Relaxed structures: Cmc21 Cs2Se3(110) on Fd-3m Ge(111)

1 cell of Cs2Se3(110) on 4 of Ge(111), with [1-10] along [1-21]; the film is strained by −0.8% and −2.0% in the plane and +1.0% along its normal. The learned potential PET-MAD placed the film on the substrate, for up to three pairs of terminations. DFT then relaxed up to 6 Å on each side of the interface, with the rest of the substrate held and the rest of the film rigid, and the same atoms of each slab alone.

The interface (16 Cs, 56 Ge, 4 H and 24 Se atoms), relaxed in r2SCAN+rVV10:
100
Lattice="0 6.9296 0 -8.0016 0 0 0 0 64" pbc="T T F"
H -5.991 1.156 7.248
H -1.99 1.156 7.248
H -7.991 4.621 7.248
H -3.99 4.621 7.248
Ge -5.992 1.157 8.789
Ge -1.992 1.157 8.789
Ge -7.993 4.622 8.789
Ge -3.992 4.622 8.789
Ge -7.994 2.312 9.569
Ge -3.993 2.312 9.569
Ge -5.993 5.776 9.569
Ge -1.992 5.776 9.569
Ge -7.994 2.311 12.014
Ge -3.993 2.311 12.014
Ge -5.994 5.775 12.014
Ge -1.993 5.775 12.014
Ge -7.995 0.001 12.836
Ge -3.994 0.001 12.836
Ge -5.994 3.465 12.836
Ge -1.994 3.465 12.836
Ge -4.001 0 15.285
Ge 0 0 15.285
Ge -6.001 3.465 15.285
Ge -2 3.465 15.285
Ge -6.001 1.155 16.101
Ge -2 1.155 16.101
Ge -4.001 4.62 16.101
Ge 0 4.62 16.101
Ge -6.001 1.155 18.551
Ge -2 1.155 18.551
Ge -4.001 4.62 18.551
Ge 0 4.62 18.551
Ge -4.001 2.31 19.368
Ge 0 2.31 19.368
Ge -6.001 5.775 19.368
Ge -2 5.775 19.368
Ge -4.001 2.31 21.818
Ge 0 2.31 21.818
Ge -6.001 5.775 21.818
Ge -2 5.775 21.818
Ge -4.001 0 22.635
Ge 0 0 22.635
Ge -6.001 3.465 22.635
Ge -2 3.465 22.635
Ge -3.983 0.024 25.088
Ge -0.003 0.001 25.088
Ge -5.998 3.477 25.082
Ge -1.97 3.451 25.1
Ge -6.003 1.162 25.878
Ge -3.984 4.625 25.857
Ge -1.983 1.146 25.957
Ge -7.974 4.628 25.958
Ge -3.901 4.62 28.34
Ge -1.87 1.011 28.414
Ge -6.15 1.155 28.355
Ge -0.211 4.439 28.49
Ge -6.116 5.629 28.541
Ge -3.959 2.198 28.959
Ge -0.047 2.2 29.593
Ge -2.029 5.752 29.584
Se -3.945 2.862 31.35
Cs -5.141 6.371 31.714
Se -2.587 1.468 32.818
Cs -7.17 2.872 33.283
Se -0.053 6.358 33.716
Se -4.051 1.116 34.646
Cs -2.985 4.575 34.698
Se -6.636 5.683 35.514
Se -7.991 4.158 36.752
Cs -1.23 0.7 36.908
Cs -5.225 2.089 37.885
Se -3.994 5.564 38.049
Se -2.635 4.066 39.313
Cs -7.015 5.194 40.065
Se -7.988 1.792 40.258
Se -4.018 3.436 41.151
Cs -3.018 0.028 41.338
Se -6.62 1.157 42.105
Se -7.991 6.595 43.357
Cs -1.23 3.136 43.513
Cs -5.225 4.526 44.49
Se -3.994 1.071 44.654
Se -2.635 6.503 45.918
Cs -7.015 0.701 46.67
Se -7.988 4.229 46.863
Se -4.018 5.872 47.756
Cs -3.018 2.465 47.943
Se -6.62 3.594 48.71
Se -7.991 2.102 49.962
Cs -1.23 5.573 50.118
Cs -5.225 0.033 51.095
Se -3.994 3.508 51.259
Se -2.598 2.002 52.491
Cs -7.01 3.076 53.336
Se -0.095 6.595 53.389
Se -3.953 1.355 54.341
Cs -3.104 4.84 54.599
Se -6.704 6.032 55.234
Cs -1.075 1.22 56.649
Se -0.032 4.707 56.681

The strained slab of Cmc21 Cs2Se3(110) alone (16 Cs and 24 Se atoms), relaxed in r2SCAN+rVV10:
40
Lattice="0 6.9296 0 -8.0016 0 0 0 0 38.4" pbc="T T F"
Se -3.984 2.932 6.523
Cs -5.028 6.417 6.556
Se -2.655 1.605 7.967
Cs -7.056 2.797 8.607
Se -7.903 6.28 8.863
Se -4.048 1.038 9.81
Cs -2.959 4.558 9.872
Se -6.547 5.636 10.717
Se -7.942 4.13 11.948
Cs -1.181 0.672 12.104
Cs -5.176 2.062 13.081
Se -3.945 5.536 13.245
Se -2.586 4.038 14.509
Cs -6.966 5.166 15.261
Se -7.939 1.764 15.454
Se -3.969 3.408 16.347
Cs -2.969 0 16.534
Se -6.571 1.129 17.301
Se -7.942 6.567 18.553
Cs -1.181 3.109 18.709
Cs -5.176 4.498 19.686
Se -3.945 1.043 19.85
Se -2.586 6.475 21.113
Cs -6.966 0.673 21.866
Se -7.939 4.201 22.059
Se -3.969 5.844 22.952
Cs -2.969 2.437 23.139
Se -6.571 3.566 23.906
Se -7.942 2.074 25.158
Cs -1.181 5.545 25.314
Cs -5.176 0.005 26.291
Se -3.945 3.48 26.455
Se -2.549 1.974 27.687
Cs -6.961 3.048 28.532
Se -0.046 6.567 28.585
Se -3.904 1.327 29.537
Cs -3.055 4.812 29.795
Se -6.655 6.004 30.43
Cs -1.026 1.192 31.845
Se -7.985 4.679 31.877
